Relaxed surfaces of Ti3ON (R3c)

Miller indices refer to the conventional cell with roughly a = 5.2 Å, c = 14.6 Å. A slab's termination, or an adsorbate's site, needn't be the most stable one. Unless it was free, the lattice is the bulk crystal's, which may come from another functional.

A (11-23) slab (8 N, 8 O and 24 Ti atoms), relaxed in RPBE with the first 21 atoms held:
40
Lattice="5.7383 0 0 2.372 8.7201 0 0 0 23.8185" pbc="T T F"
O 3.966 6.758 6.264
N 5.121 3.318 6.997
O 4.478 0.342 7.069
Ti 6.155 1.541 7.173
Ti 1.242 4.299 7.21
Ti 2.312 7.32 7.153
Ti 3.441 2.223 7.413
Ti 4.146 5.1 7.394
Ti 5.065 7.941 7.381
N 2.283 5.634 8.298
O 1.643 2.665 8.398
Ti 4.633 0.28 9.34
Ti 5.455 3.179 9.279
Ti 6.245 6.147 9.31
N 5.131 7.97 9.466
O 4.495 5.021 9.552
Ti 1.764 1.061 9.723
Ti 2.585 4.02 9.693
Ti 3.376 6.865 9.663
N 5.628 1.591 10.616
O 7.365 7.362 10.702
Ti 3.893 2.109 11.585
Ti 4.638 4.937 11.627
Ti 5.459 7.861 11.597
N 2.775 3.906 11.777
O 2.131 0.977 11.879
Ti 1.027 2.819 11.987
Ti 1.823 5.736 11.994
Ti 2.592 8.687 11.997
N 5.631 6.274 12.897
O 4.986 3.325 13.002
Ti 3.069 3.815 13.919
Ti 3.82 6.774 13.873
Ti 2.191 0.94 13.968
Ti 5.979 4.719 14.084
Ti 6.808 7.478 14.121
Ti 5.027 1.646 14.233
N 2.772 8.603 14.233
O 2.105 5.629 14.37
N 3.327 2.169 14.963

A (11-23) slab (8 N, 8 O and 24 Ti atoms), relaxed in RPBE with the first 21 atoms held:
40
Lattice="5.7383 0 0 2.372 8.7201 0 0 0 23.8185" pbc="T T F"
N 3.306 2.185 6.352
O 2.08 5.646 6.952
Ti 5.011 1.67 7.076
N 2.756 8.624 7.089
Ti 5.95 4.726 7.222
Ti 6.789 7.505 7.195
Ti 2.183 0.956 7.36
Ti 3.044 3.828 7.405
Ti 3.798 6.792 7.443
O 4.967 3.337 8.316
N 5.601 6.296 8.404
Ti 1.764 5.744 9.294
Ti 2.585 8.703 9.325
Ti 1.004 2.828 9.354
O 2.124 0.983 9.466
N 2.759 3.932 9.552
Ti 3.873 2.109 9.707
Ti 4.633 4.963 9.678
Ti 5.455 7.862 9.738
O 7.365 7.362 10.616
N 5.628 1.591 10.702
Ti 1.745 1.048 11.623
Ti 2.563 4.033 11.62
Ti 3.368 6.883 11.657
O 4.474 5.052 11.77
N 5.133 7.973 11.883
Ti 4.618 0.293 11.987
Ti 5.375 3.18 12.006
Ti 6.235 6.147 12.019
O 1.607 2.68 12.911
N 2.264 5.643 13.028
Ti 3.411 2.236 13.907
Ti 4.119 5.11 13.924
Ti 5.056 7.945 13.958
Ti 6.127 1.558 14.141
Ti 1.207 4.295 14.096
Ti 2.304 7.338 14.159
O 4.457 0.356 14.256
N 5.088 3.329 14.318
O 3.945 6.759 15.064

A (11-23) slab with H added as an adsorbate (1 H, 16 N, 16 O and 48 Ti atoms), relaxed in RPBE with the first 42 atoms held:
81
Lattice="-3.3664 8.7201 0 -11.4766 0 0 0 0 23.8185" pbc="T T F"
N -8.17 2.185 6.352
N -2.432 2.185 6.352
O -9.396 5.646 6.952
O -3.658 5.646 6.952
Ti -6.466 1.67 7.076
Ti -0.728 1.67 7.076
N -14.459 8.624 7.089
N -8.72 8.624 7.089
Ti -11.265 4.726 7.222
Ti -5.526 4.726 7.222
Ti -10.426 7.505 7.195
Ti -4.688 7.505 7.195
Ti -9.293 0.956 7.36
Ti -3.555 0.956 7.36
Ti -8.433 3.828 7.405
Ti -2.694 3.828 7.405
Ti -13.417 6.792 7.443
Ti -7.679 6.792 7.443
O -12.248 3.337 8.316
O -6.509 3.337 8.316
N -11.613 6.296 8.404
N -5.875 6.296 8.404
Ti -9.713 5.744 9.294
Ti -3.975 5.744 9.294
Ti -14.629 8.703 9.325
Ti -8.891 8.703 9.325
Ti -10.473 2.828 9.354
Ti -4.735 2.828 9.354
O -9.353 0.983 9.466
O -3.615 0.983 9.466
N -8.717 3.932 9.552
N -2.979 3.932 9.552
Ti -7.604 2.109 9.707
Ti -1.865 2.109 9.707
Ti -12.582 4.963 9.678
Ti -6.844 4.963 9.678
Ti -11.76 7.862 9.738
Ti -6.022 7.862 9.738
O -9.85 7.362 10.616
O -4.112 7.362 10.616
N -11.587 1.591 10.702
N -5.848 1.591 10.702
Ti -9.733 1.049 11.621
Ti -3.999 1.043 11.628
Ti -8.912 4.032 11.62
Ti -3.17 4.03 11.616
Ti -13.851 6.884 11.659
Ti -8.106 6.881 11.653
O -6.996 5.048 11.771
O -12.748 5.051 11.77
N -12.085 7.973 11.883
N -6.343 7.976 11.879
Ti -6.86 0.289 11.983
Ti -1.12 0.297 11.995
Ti -11.834 3.18 12.006
Ti -6.101 3.174 12.016
Ti -10.979 6.146 12.017
Ti -5.242 6.154 12.014
O -9.868 2.675 12.914
O -4.146 2.681 12.862
N -9.21 5.643 13.025
N -3.487 5.633 13.038
Ti -8.052 2.233 13.89
Ti -2.354 2.26 13.946
Ti -13.096 5.11 13.915
Ti -7.347 5.108 13.922
Ti -12.154 7.941 13.955
Ti -6.413 7.933 13.952
Ti -11.109 1.554 14.135
Ti -10.273 4.297 14.091
Ti -4.493 4.256 14.127
Ti -9.167 7.341 14.145
O -6.997 0.363 14.245
Ti -5.339 1.583 14.204
Ti -3.443 7.323 14.164
O -1.288 0.347 14.265
N -12.132 3.329 14.316
N -6.4 3.339 14.319
O -13.268 6.766 15.061
O -7.526 6.771 15.062
H -3.913 2.564 15.215

A (11-23) slab with H added as an adsorbate (1 H, 16 N, 16 O and 48 Ti atoms), relaxed in RPBE with the first 42 atoms held:
81
Lattice="-3.3664 8.7201 0 -11.4766 0 0 0 0 23.8185" pbc="T T F"
O -13.249 6.758 6.264
O -7.511 6.758 6.264
N -12.094 3.318 6.997
N -6.355 3.318 6.997
O -6.999 0.342 7.069
O -1.261 0.342 7.069
Ti -11.06 1.541 7.173
Ti -5.322 1.541 7.173
Ti -10.234 4.299 7.21
Ti -4.496 4.299 7.21
Ti -9.164 7.32 7.153
Ti -3.426 7.32 7.153
Ti -8.036 2.223 7.413
Ti -2.298 2.223 7.413
Ti -13.069 5.1 7.394
Ti -7.331 5.1 7.394
Ti -12.15 7.941 7.381
Ti -6.412 7.941 7.381
N -9.194 5.634 8.298
N -3.455 5.634 8.298
O -9.834 2.665 8.398
O -4.096 2.665 8.398
Ti -6.844 0.28 9.34
Ti -1.106 0.28 9.34
Ti -11.76 3.179 9.279
Ti -6.022 3.179 9.279
Ti -10.97 6.147 9.31
Ti -5.232 6.147 9.31
N -12.084 7.97 9.466
N -6.345 7.97 9.466
O -12.719 5.021 9.552
O -6.981 5.021 9.552
Ti -9.713 1.061 9.723
Ti -3.975 1.061 9.723
Ti -8.891 4.02 9.693
Ti -3.153 4.02 9.693
Ti -13.839 6.865 9.663
Ti -8.101 6.865 9.663
N -11.587 1.591 10.616
N -5.848 1.591 10.616
O -9.85 7.362 10.702
O -4.112 7.362 10.702
Ti -7.582 2.106 11.585
Ti -1.848 2.109 11.586
Ti -12.577 4.937 11.625
Ti -6.836 4.939 11.626
Ti -11.753 7.862 11.598
Ti -6.016 7.868 11.599
N -8.695 3.906 11.776
N -2.966 3.907 11.777
O -9.345 0.974 11.881
O -3.611 0.974 11.876
Ti -10.45 2.819 11.986
Ti -4.711 2.814 11.982
Ti -9.657 5.734 11.996
Ti -3.908 5.738 12
Ti -14.619 8.692 11.989
Ti -8.884 8.685 12.002
N -5.83 6.276 12.848
N -11.588 6.275 12.898
O -12.23 3.322 13.007
O -6.478 3.339 13.018
Ti -8.407 3.813 13.908
Ti -2.68 3.811 13.914
Ti -13.406 6.771 13.86
Ti -7.616 6.761 13.916
Ti -9.297 0.943 13.969
Ti -3.552 0.956 13.967
Ti -11.232 4.714 14.076
Ti -5.541 4.768 14.123
Ti -10.385 7.467 14.114
Ti -0.733 1.624 14.205
Ti -6.446 1.654 14.224
Ti -4.686 7.434 14.183
N -14.468 8.59 14.217
N -8.694 8.603 14.232
O -9.366 5.627 14.369
O -3.605 5.619 14.365
N -8.147 2.163 14.955
N -2.421 2.166 14.974
H -6.08 6.403 15.238

A (11-23) slab with H added as an adsorbate (1 H, 16 N, 16 O and 48 Ti atoms), relaxed in RPBE with the first 42 atoms held:
81
Lattice="-3.3664 8.7201 0 -11.4766 0 0 0 0 23.8185" pbc="T T F"
O -13.249 6.758 6.264
O -7.511 6.758 6.264
N -12.094 3.318 6.997
N -6.355 3.318 6.997
O -6.999 0.342 7.069
O -1.261 0.342 7.069
Ti -11.06 1.541 7.173
Ti -5.322 1.541 7.173
Ti -10.234 4.299 7.21
Ti -4.496 4.299 7.21
Ti -9.164 7.32 7.153
Ti -3.426 7.32 7.153
Ti -8.036 2.223 7.413
Ti -2.298 2.223 7.413
Ti -13.069 5.1 7.394
Ti -7.331 5.1 7.394
Ti -12.15 7.941 7.381
Ti -6.412 7.941 7.381
N -9.194 5.634 8.298
N -3.455 5.634 8.298
O -9.834 2.665 8.398
O -4.096 2.665 8.398
Ti -6.844 0.28 9.34
Ti -1.106 0.28 9.34
Ti -11.76 3.179 9.279
Ti -6.022 3.179 9.279
Ti -10.97 6.147 9.31
Ti -5.232 6.147 9.31
N -12.084 7.97 9.466
N -6.345 7.97 9.466
O -12.719 5.021 9.552
O -6.981 5.021 9.552
Ti -9.713 1.061 9.723
Ti -3.975 1.061 9.723
Ti -8.891 4.02 9.693
Ti -3.153 4.02 9.693
Ti -13.839 6.865 9.663
Ti -8.101 6.865 9.663
N -11.587 1.591 10.616
N -5.848 1.591 10.616
O -9.85 7.362 10.702
O -4.112 7.362 10.702
Ti -7.585 2.101 11.59
Ti -1.842 2.109 11.584
Ti -6.842 4.933 11.623
Ti -12.582 4.952 11.635
Ti -11.761 7.862 11.59
Ti -6.015 7.856 11.594
N -8.703 3.906 11.774
N -2.961 3.906 11.779
O -9.349 0.977 11.895
O -3.604 0.974 11.879
Ti -10.447 2.822 11.977
Ti -4.714 2.818 11.987
Ti -9.654 5.741 12.003
Ti -3.922 5.733 11.989
Ti -14.621 8.684 12.009
Ti -8.879 8.688 11.991
N -11.586 6.279 12.893
N -5.85 6.268 12.891
O -12.224 3.333 13.002
O -6.492 3.323 13.007
Ti -8.405 3.801 13.916
Ti -2.667 3.822 13.914
Ti -13.379 6.774 13.928
Ti -7.659 6.769 13.871
Ti -9.252 0.909 13.999
Ti -3.542 0.934 13.962
Ti -11.236 4.725 14.084
Ti -5.495 4.72 14.079
Ti -10.423 7.497 14.142
Ti -4.676 7.484 14.105
Ti -6.442 1.64 14.237
Ti -0.688 1.673 14.243
N -14.471 8.619 14.218
N -8.701 8.595 14.221
O -9.379 5.633 14.362
O -3.629 5.635 14.367
N -2.401 2.16 14.949
H -12.116 7.885 14.945
N -8.141 2.182 14.978

A (11-23) slab with H added as an adsorbate (1 H, 16 N, 16 O and 48 Ti atoms), relaxed in RPBE with the first 42 atoms held:
81
Lattice="-3.3664 8.7201 0 -11.4766 0 0 0 0 23.8185" pbc="T T F"
O -13.249 6.758 6.264
O -7.511 6.758 6.264
N -12.094 3.318 6.997
N -6.355 3.318 6.997
O -6.999 0.342 7.069
O -1.261 0.342 7.069
Ti -11.06 1.541 7.173
Ti -5.322 1.541 7.173
Ti -10.234 4.299 7.21
Ti -4.496 4.299 7.21
Ti -9.164 7.32 7.153
Ti -3.426 7.32 7.153
Ti -8.036 2.223 7.413
Ti -2.298 2.223 7.413
Ti -13.069 5.1 7.394
Ti -7.331 5.1 7.394
Ti -12.15 7.941 7.381
Ti -6.412 7.941 7.381
N -9.194 5.634 8.298
N -3.455 5.634 8.298
O -9.834 2.665 8.398
O -4.096 2.665 8.398
Ti -6.844 0.28 9.34
Ti -1.106 0.28 9.34
Ti -11.76 3.179 9.279
Ti -6.022 3.179 9.279
Ti -10.97 6.147 9.31
Ti -5.232 6.147 9.31
N -12.084 7.97 9.466
N -6.345 7.97 9.466
O -12.719 5.021 9.552
O -6.981 5.021 9.552
Ti -9.713 1.061 9.723
Ti -3.975 1.061 9.723
Ti -8.891 4.02 9.693
Ti -3.153 4.02 9.693
Ti -13.839 6.865 9.663
Ti -8.101 6.865 9.663
N -11.587 1.591 10.616
N -5.848 1.591 10.616
O -9.85 7.362 10.702
O -4.112 7.362 10.702
Ti -7.593 2.095 11.635
Ti -1.848 2.104 11.585
Ti -12.571 4.934 11.625
Ti -6.832 4.942 11.629
Ti -11.754 7.866 11.597
Ti -6.013 7.858 11.595
N -8.696 3.905 11.777
N -2.961 3.903 11.775
O -9.351 0.974 11.884
O -3.607 0.972 11.878
Ti -10.444 2.823 11.98
Ti -4.716 2.817 11.998
Ti -9.652 5.738 11.989
Ti -3.911 5.73 11.992
Ti -14.623 8.686 11.988
Ti -8.869 8.691 11.983
N -11.584 6.27 12.887
N -5.835 6.283 12.898
O -12.226 3.316 13.001
O -6.483 3.329 13.041
Ti -8.395 3.84 13.899
Ti -2.651 3.819 13.916
Ti -13.384 6.776 13.869
Ti -7.645 6.768 13.88
Ti -9.272 0.945 13.98
Ti -3.546 0.948 13.968
Ti -11.229 4.716 14.077
Ti -5.483 4.725 14.07
Ti -10.409 7.452 14.116
Ti -4.657 7.482 14.116
Ti -6.48 1.545 14.185
Ti -0.715 1.652 14.228
N -14.416 8.612 14.222
N -8.695 8.575 14.218
O -9.36 5.609 14.373
O -3.619 5.628 14.369
N -2.413 2.173 14.972
N -8.143 2.222 15.164
H -8.241 2.268 16.185

A (01-12) slab (6 N, 6 O and 18 Ti atoms), relaxed in RPBE with the first 14 atoms held:
30
Lattice="5.2175 0 0 0 5.7383 0 0 0 25.5241" pbc="T T F"
O 0.182 1.068 6.191
O 2.427 3.937 6.191
Ti 1.565 2.294 6.815
Ti 1.044 5.164 6.815
Ti 4.41 1.238 8.005
Ti 3.416 4.107 8.005
N 2.647 2.273 8.524
N 5.179 5.142 8.524
Ti 1.741 0.526 9.239
Ti 0.868 3.396 9.239
O 0 1.626 9.946
O 2.609 4.495 9.946
Ti 3.444 2.585 10.514
Ti 4.382 5.455 10.514
Ti 0.867 1.777 11.846
Ti 1.741 4.646 11.846
N 2.614 2.773 12.41
N 5.212 5.643 12.41
Ti 3.522 1.029 13.088
Ti 4.304 3.898 13.088
O 5.205 2.149 13.783
O 2.621 5.018 13.783
Ti 0.865 0.234 14.34
Ti 1.744 3.103 14.34
Ti 4.351 2.27 15.695
Ti 3.476 5.139 15.695
N 5.173 0.428 16.364
N 2.653 3.297 16.364
Ti 1.653 1.534 16.705
Ti 0.956 4.403 16.705

A (01-12) slab with H added as an adsorbate (1 H, 12 N, 12 O and 36 Ti atoms), relaxed in RPBE with the first 28 atoms held:
61
Lattice="5.2175 5.7383 0 -5.2175 5.7383 0 0 0 25.5241" pbc="T T F"
O 0.182 1.068 6.191
O -2.791 3.937 6.191
O 2.427 3.937 6.191
O 0.182 6.806 6.191
Ti 1.565 2.294 6.815
Ti -4.174 5.164 6.815
Ti 1.044 5.164 6.815
Ti 1.565 8.033 6.815
Ti -0.807 1.238 8.005
Ti -1.802 4.107 8.005
Ti 3.416 4.107 8.005
Ti -0.807 6.976 8.005
N -0.039 5.142 8.524
N -2.57 8.011 8.524
N 2.647 8.011 8.524
N -0.039 10.88 8.524
Ti 0.868 3.396 9.239
Ti -3.477 6.265 9.239
Ti 1.741 6.265 9.239
Ti 0.868 9.134 9.239
O 0 1.626 9.946
O -2.609 4.495 9.946
O 2.609 4.495 9.946
O 0 7.365 9.946
Ti -1.773 2.585 10.514
Ti -0.836 5.455 10.514
Ti 4.382 5.455 10.514
Ti -1.773 8.324 10.514
Ti 0.867 1.773 11.846
Ti -3.477 4.644 11.848
Ti 1.738 4.642 11.846
Ti 0.871 7.516 11.847
N -0.007 5.639 12.411
N -2.604 8.509 12.406
N 2.614 8.511 12.414
N -0.003 11.38 12.411
Ti -0.915 3.887 13.093
Ti -1.695 6.763 13.087
Ti 3.52 6.761 13.08
Ti -0.913 9.638 13.087
O -0.026 2.143 13.8
O -2.593 5.019 13.787
O 2.615 5.013 13.78
O -0.015 7.889 13.782
Ti 1.739 3.098 14.333
Ti 0.866 5.98 14.332
Ti 1.743 8.843 14.348
Ti -4.35 5.974 14.35
Ti -0.848 2.293 15.736
Ti -1.73 5.134 15.696
Ti 3.467 5.13 15.683
Ti -0.892 7.992 15.693
N -0.053 0.404 16.348
N 2.649 3.301 16.341
N -2.581 3.305 16.366
N -0.036 6.166 16.354
Ti 0.925 4.392 16.695
Ti -3.601 7.294 16.723
Ti 1.649 7.278 16.702
Ti 0.951 10.14 16.696
H 0.233 2.766 17.46

A (01-12) slab with H added as an adsorbate (1 H, 12 N, 12 O and 36 Ti atoms), relaxed in RPBE with the first 32 atoms held:
61
Lattice="5.2175 5.7383 0 -5.2175 5.7383 0 0 0 25.5241" pbc="T T F"
Ti 0.957 4.382 6.32
Ti -3.566 7.251 6.32
Ti 1.652 7.251 6.32
Ti 0.957 10.12 6.32
N -0.045 0.406 6.661
N -2.564 3.275 6.661
N 2.653 3.275 6.661
N -0.045 6.144 6.661
Ti -0.868 2.248 7.332
Ti -1.741 5.117 7.332
Ti 3.477 5.117 7.332
Ti -0.868 7.987 7.332
Ti 1.745 3.088 8.686
Ti -4.354 5.957 8.686
Ti 0.863 5.957 8.686
Ti 1.745 8.826 8.686
O -0.014 2.13 9.24
O -2.595 4.999 9.24
O 2.623 4.999 9.24
O -0.014 7.868 9.24
Ti -0.904 3.873 9.946
Ti -1.705 6.742 9.946
Ti 3.513 6.742 9.946
Ti -0.904 9.611 9.946
N 0 5.628 10.61
N -2.609 8.497 10.61
N 2.609 8.497 10.61
N 0 11.367 10.61
Ti 0.869 1.764 11.178
Ti -3.478 4.633 11.178
Ti 1.74 4.633 11.178
Ti 0.869 7.502 11.178
Ti -1.792 2.564 12.502
Ti -0.821 5.434 12.5
Ti 4.383 5.446 12.497
Ti -1.8 8.319 12.52
O -0.016 1.616 13.087
O -2.595 4.474 13.087
O 2.62 4.481 13.098
O -0.021 7.346 13.077
Ti 0.885 9.109 13.75
Ti 0.886 3.371 13.801
Ti -3.49 6.243 13.781
Ti 1.744 6.233 13.803
N -0.045 5.107 14.491
N -2.565 8.01 14.513
N 2.624 7.986 14.523
N -0.017 10.853 14.451
Ti -0.815 1.205 15.025
Ti -1.822 4.07 15.041
Ti -0.845 6.936 14.99
Ti 3.501 4.077 15.135
Ti 1.551 2.272 16.217
Ti -4.238 5.099 16.221
Ti 1.009 5.158 16.222
Ti 1.427 8.079 16.196
H -0.25 9.465 16.563
O 0.174 1.064 16.821
O -2.782 3.928 16.813
O 0.082 6.755 16.81
O 2.332 3.911 16.888
